Relaxed structures: Pm-3m NiAl(110) on P212121 BaSiO3(001)

9 cells of NiAl(110) on 4 of BaSiO3(001), with [1-13] along [100]; the film is strained by +2.3% and −4.2% in the plane and +0.7% along its normal. The learned potential PET-MAD placed the film on the substrate, for up to three pairs of terminations. DFT then relaxed up to 6 Å on each side of the interface, with the rest of the substrate held and the rest of the film rigid, and the same atoms of each slab alone.

The interface (54 Al, 24 Ba, 54 Ni, 72 O and 24 Si atoms), relaxed in r2SCAN+rVV10:
228
Lattice="-9.1388 0 0 -4.5694 -11.153 0 0 0 43.2" pbc="T T F"
O -10.235 -8.881 6.95
O -5.666 -8.881 6.95
O -10.235 -3.305 6.95
O -5.666 -3.305 6.95
Ba -7.881 -7.36 7.24
Ba -3.311 -7.36 7.24
Ba -7.881 -1.784 7.24
Ba -3.311 -1.784 7.24
O -10.241 -5.999 7.737
O -5.672 -5.999 7.737
O -5.672 -0.422 7.737
O -1.102 -0.422 7.737
Si -9.937 -10.025 8.006
Si -5.368 -10.025 8.006
Si -9.937 -4.449 8.006
Si -5.368 -4.449 8.006
O -12.868 -9.98 8.387
O -8.299 -9.98 8.387
O -8.299 -4.404 8.387
O -3.729 -4.404 8.387
O -10.582 -9.638 9.516
O -6.013 -9.638 9.516
O -10.582 -4.061 9.516
O -6.013 -4.061 9.516
Si -12.206 -9.497 9.835
Si -7.636 -9.497 9.835
Si -7.636 -3.92 9.835
Si -3.067 -3.92 9.835
O -7.934 -7.926 10.024
O -3.364 -7.926 10.024
O -7.934 -2.349 10.024
O -3.364 -2.349 10.024
Ba -10.164 -6.618 10.69
Ba -5.594 -6.618 10.69
Ba -5.594 -1.042 10.69
Ba -1.025 -1.042 10.69
O -12.549 -10.489 11.039
O -7.98 -10.489 11.039
O -7.98 -4.912 11.039
O -3.41 -4.912 11.039
O -10.297 -7.723 13.074
O -5.727 -7.723 13.074
O -5.727 -2.147 13.074
O -1.158 -2.147 13.074
Ba -12.654 -9.397 13.397
Ba -8.085 -9.397 13.397
Ba -8.085 -3.82 13.397
Ba -3.515 -3.82 13.397
O -10.31 -10.706 13.984
O -5.74 -10.706 13.984
O -10.31 -5.129 13.984
O -5.74 -5.129 13.984
Si -10.61 -6.682 14.248
Si -6.04 -6.682 14.248
Si -6.04 -1.105 14.248
Si -1.471 -1.105 14.248
O -7.663 -6.795 14.617
O -3.093 -6.795 14.617
O -7.663 -1.219 14.617
O -3.093 -1.219 14.617
O -9.948 -7.146 15.706
O -5.378 -7.146 15.706
O -5.378 -1.569 15.706
O -0.809 -1.569 15.706
Si -8.325 -7.26 16.075
Si -3.756 -7.26 16.075
Si -8.325 -1.683 16.075
Si -3.756 -1.683 16.075
O -12.595 -8.812 16.338
O -8.025 -8.812 16.338
O -8.025 -3.236 16.338
O -3.456 -3.236 16.338
Ba -10.37 -10.121 16.925
Ba -5.8 -10.121 16.925
Ba -10.37 -4.544 16.925
Ba -5.8 -4.544 16.925
O -8.012 -6.218 17.248
O -3.443 -6.218 17.248
O -8.012 -0.641 17.248
O -3.443 -0.641 17.248
O -10.21 -9.052 19.266
O -10.095 -3.495 19.261
O -5.739 -3.444 19.284
O -5.587 -9.138 19.515
Ba -7.856 -7.392 19.571
Ba -3.334 -7.429 19.611
Ba -7.912 -1.8 19.571
Ba -3.342 -1.833 19.553
O -10.254 -6.097 20.116
O -5.605 -6.067 20.051
O -5.671 -0.495 20.109
O -1.211 -0.595 20.275
Si -9.937 -10.113 20.431
Si -9.866 -4.575 20.416
Si -5.333 -4.529 20.385
Si -5.435 -10.236 20.671
O -3.7 -4.353 20.655
O -8.345 -10.054 20.906
O -8.258 -4.601 20.864
O -12.997 -10.371 21.201
O -10.636 -9.632 21.846
O -10.534 -4.073 21.848
O -5.97 -4.165 21.896
O -6.174 -9.847 22.138
O -7.879 -7.796 22.228
Si -7.586 -3.957 22.235
Si -3.037 -4.01 22.164
Si -7.763 -9.387 22.321
O -7.849 -2.382 22.276
Si -12.175 -9.642 22.44
O -3.304 -2.443 22.419
O -3.456 -8.11 22.529
Ba -10.267 -6.76 23.001
Ba -0.94 -1.35 23.034
Ba -5.487 -1.247 22.989
Ba -5.534 -6.664 23.112
O -3.372 -5.193 23.149
O -7.953 -4.819 23.546
O -8.462 -10.043 23.619
O -12.136 -10.637 23.721
Al -8.911 -9.686 25.386
Al -7.995 -4.676 25.389
Al -11.679 -10.773 25.534
Al -5.498 -3.456 26.102
Al -2.956 -2.2 26.116
Ni -10.913 -8.402 26.215
Al -6.48 -8.404 26.152
Ni -8.513 -7.18 26.187
Al -3.906 -7.198 26.187
Al -10.503 -5.88 26.226
Ni -3.451 -4.705 26.232
Ni -9.97 -3.432 26.247
Ni -7.506 -2.18 26.186
Ni -5.063 -0.919 26.207
Ni -7.015 -10.886 26.309
Ni -4.484 -9.642 26.335
Ni -6.019 -5.93 26.268
Al -0.412 -0.962 26.265
Ni -10.285 -10.253 28.116
Al -5.736 -10.268 28.241
Ni -7.807 -9.073 28.152
Al -12.286 -8.991 28.17
Al -9.763 -7.764 28.184
Al -7.264 -6.568 28.172
Ni -11.791 -6.523 28.238
Ni -9.227 -5.261 28.217
Al -4.713 -5.31 28.183
Ni -6.769 -4.085 28.183
Al -2.166 -4.053 28.174
Al -8.751 -2.797 28.18
Ni -4.232 -2.844 28.202
Al -6.247 -1.596 28.162
Al -3.727 -0.378 28.175
Ni -8.195 -0.278 28.165
Ni -5.224 -7.788 28.25
Ni -1.685 -1.607 28.261
Al -11.545 -10.857 30.206
Ni -7.021 -10.915 30.21
Al -9.036 -9.654 30.204
Ni -4.433 -9.614 30.204
Ni -11.037 -8.377 30.214
Al -6.505 -8.43 30.225
Ni -8.518 -7.169 30.212
Al -3.943 -7.155 30.241
Ni -5.995 -5.952 30.205
Al -10.53 -5.897 30.231
Al -8.001 -4.674 30.238
Ni -3.442 -4.689 30.2
Al -5.483 -3.464 30.22
Ni -10.023 -3.415 30.206
Ni -7.488 -2.182 30.206
Al -2.946 -2.224 30.242
Ni -4.979 -0.984 30.212
Al -9.515 -0.942 30.223
Ni -10.293 -10.259 32.266
Al -5.724 -10.26 32.258
Al -12.324 -9.02 32.258
Ni -7.754 -9.02 32.266
Al -9.786 -7.781 32.258
Ni -5.216 -7.78 32.266
Ni -11.816 -6.541 32.266
Al -7.247 -6.542 32.258
Ni -9.277 -5.302 32.266
Al -4.709 -5.303 32.258
Ni -6.739 -4.063 32.266
Al -2.17 -4.063 32.258
Al -8.77 -2.824 32.258
Ni -4.2 -2.823 32.266
Al -6.232 -1.585 32.258
Ni -1.662 -1.584 32.266
Ni -8.262 -0.345 32.266
Al -3.693 -0.346 32.258
Ni -6.993 -10.879 34.25
Ni -4.455 -9.639 34.25
Ni -11.055 -8.4 34.25
Ni -8.517 -7.161 34.25
Ni -5.978 -5.922 34.25
Ni -3.439 -4.683 34.25
Ni -10.04 -3.443 34.25
Ni -7.501 -2.204 34.25
Ni -4.963 -0.965 34.25
Al -11.563 -10.879 34.299
Al -9.025 -9.64 34.299
Al -6.486 -8.4 34.299
Al -3.948 -7.161 34.299
Al -10.548 -5.922 34.299
Al -8.009 -4.683 34.299
Al -5.471 -3.443 34.299
Al -2.932 -2.204 34.299
Al -9.532 -0.965 34.299
Ni -10.294 -10.257 36.234
Ni -7.755 -9.018 36.234
Ni -5.217 -7.779 36.234
Ni -11.817 -6.54 36.234
Ni -9.278 -5.3 36.234
Ni -6.74 -4.061 36.234
Ni -4.201 -2.822 36.234
Ni -1.663 -1.583 36.234
Ni -8.263 -0.344 36.234
Al -5.724 -10.257 36.386
Al -12.324 -9.018 36.386
Al -9.786 -7.779 36.386
Al -7.247 -6.54 36.386
Al -4.709 -5.3 36.386
Al -2.17 -4.061 36.386
Al -8.77 -2.822 36.386
Al -6.232 -1.583 36.386
Al -3.693 -0.343 36.386

The strained slab of Pm-3m NiAl(110) alone (54 Al and 54 Ni atoms), relaxed in r2SCAN+rVV10:
108
Lattice="-9.1388 0 0 -4.5694 -11.153 0 0 0 24" pbc="T T F"
Al -11.57 -10.888 6.79
Al -9.031 -9.649 6.79
Al -6.493 -8.409 6.79
Al -3.954 -7.17 6.79
Al -10.554 -5.931 6.79
Al -8.016 -4.692 6.79
Al -5.477 -3.452 6.79
Al -2.939 -2.213 6.79
Al -0.4 -0.974 6.79
Ni -7 -10.888 7.012
Ni -4.462 -9.649 7.012
Ni -11.062 -8.409 7.012
Ni -8.524 -7.17 7.012
Ni -5.985 -5.931 7.012
Ni -3.446 -4.692 7.012
Ni -10.047 -3.452 7.012
Ni -7.508 -2.213 7.012
Ni -4.97 -0.974 7.012
Ni -10.3 -10.268 8.945
Al -5.731 -10.268 8.934
Al -12.331 -9.029 8.934
Ni -7.762 -9.029 8.945
Al -9.793 -7.79 8.934
Ni -5.223 -7.79 8.945
Al -7.254 -6.551 8.934
Ni -2.685 -6.551 8.945
Ni -9.285 -5.311 8.945
Al -4.715 -5.311 8.934
Ni -6.746 -4.072 8.945
Al -2.177 -4.072 8.934
Al -8.777 -2.833 8.934
Ni -4.208 -2.833 8.945
Al -6.239 -1.594 8.934
Ni -1.669 -1.594 8.945
Ni -8.27 -0.354 8.945
Al -3.7 -0.354 8.934
Al -11.57 -10.888 10.976
Ni -7 -10.888 10.959
Al -9.031 -9.649 10.976
Ni -4.462 -9.649 10.959
Ni -11.062 -8.409 10.959
Al -6.492 -8.409 10.976
Ni -8.523 -7.17 10.959
Al -3.954 -7.17 10.976
Al -10.554 -5.931 10.976
Ni -5.985 -5.931 10.959
Al -8.016 -4.692 10.976
Ni -3.446 -4.692 10.959
Ni -10.047 -3.453 10.959
Al -5.477 -3.452 10.976
Ni -7.508 -2.213 10.959
Al -2.938 -2.213 10.976
Ni -4.969 -0.974 10.959
Al -0.4 -0.974 10.976
Ni -10.3 -10.268 13.017
Al -5.731 -10.268 13.008
Al -12.332 -9.029 13.008
Ni -7.762 -9.028 13.017
Al -9.793 -7.79 13.008
Ni -5.223 -7.789 13.017
Al -7.255 -6.551 13.008
Ni -2.684 -6.55 13.017
Ni -9.285 -5.311 13.017
Al -4.716 -5.311 13.008
Ni -6.746 -4.071 13.017
Al -2.178 -4.072 13.008
Al -8.778 -2.833 13.008
Ni -4.207 -2.832 13.017
Al -6.239 -1.594 13.008
Ni -1.669 -1.593 13.017
Ni -8.269 -0.354 13.017
Al -3.701 -0.355 13.008
Al -11.571 -10.888 15.049
Ni -7.001 -10.888 15.001
Al -9.032 -9.648 15.049
Ni -4.462 -9.648 15.001
Ni -11.062 -8.409 15.001
Al -6.494 -8.409 15.049
Ni -8.524 -7.17 15.001
Al -3.955 -7.17 15.049
Al -10.555 -5.931 15.049
Ni -5.985 -5.931 15.001
Al -8.017 -4.691 15.049
Ni -3.447 -4.691 15.001
Ni -10.047 -3.452 15.001
Al -5.478 -3.452 15.049
Ni -7.508 -2.213 15.001
Al -2.94 -2.213 15.049
Ni -4.97 -0.974 15.001
Al -0.401 -0.974 15.049
Ni -10.301 -10.266 16.985
Ni -7.763 -9.027 16.985
Ni -5.224 -7.788 16.985
Ni -2.685 -6.548 16.985
Ni -9.286 -5.309 16.985
Ni -6.747 -4.07 16.985
Ni -4.209 -2.831 16.985
Ni -1.67 -1.592 16.985
Ni -8.27 -0.352 16.985
Al -5.731 -10.266 17.137
Al -12.332 -9.027 17.137
Al -9.793 -7.787 17.137
Al -7.255 -6.548 17.137
Al -4.716 -5.309 17.137
Al -2.177 -4.07 17.137
Al -8.778 -2.831 17.137
Al -6.239 -1.591 17.137
Al -3.701 -0.352 17.137
